Relaxed point defects in SmPdIn (P-62m)

Each is one defect in a periodic cell, named by the atoms that it adds and removes. Nearby atoms may have rearranged, and its site needn't be the most stable one. Unless it was free, the lattice is the bulk crystal's, which may come from another functional.

One interstitial H atom (HIn6Pd6Sm6), relaxed in r2SCAN with the lattice free:
19
Lattice="-3.8004 -6.5826 0 7.6009 0 0 0 0 8.1905" pbc="T T T"
Pd 3.84 -2.203 1.92
In -2.802 -4.943 2.01
Pd 0.04 -4.397 2.031
In 0.988 -1.663 2.01
In 5.734 -0.003 2.01
Sm 2.336 -3.863 4.046
Sm 6.03 -2.676 4.046
Sm 3.155 -0.071 4.046
Pd 0.04 -0.009 4.046
In -2.802 -4.943 6.082
Pd 0.04 -4.397 6.061
In 0.988 -1.663 6.082
In 5.734 -0.003 6.082
Pd 3.84 -2.203 6.172
Sm -0.67 -6.55 8.141
Sm 2.259 -3.936 8.141
Sm -1.469 -2.706 8.141
H 3.84 -2.203 8.141
Pd 0.04 -0.009 8.141
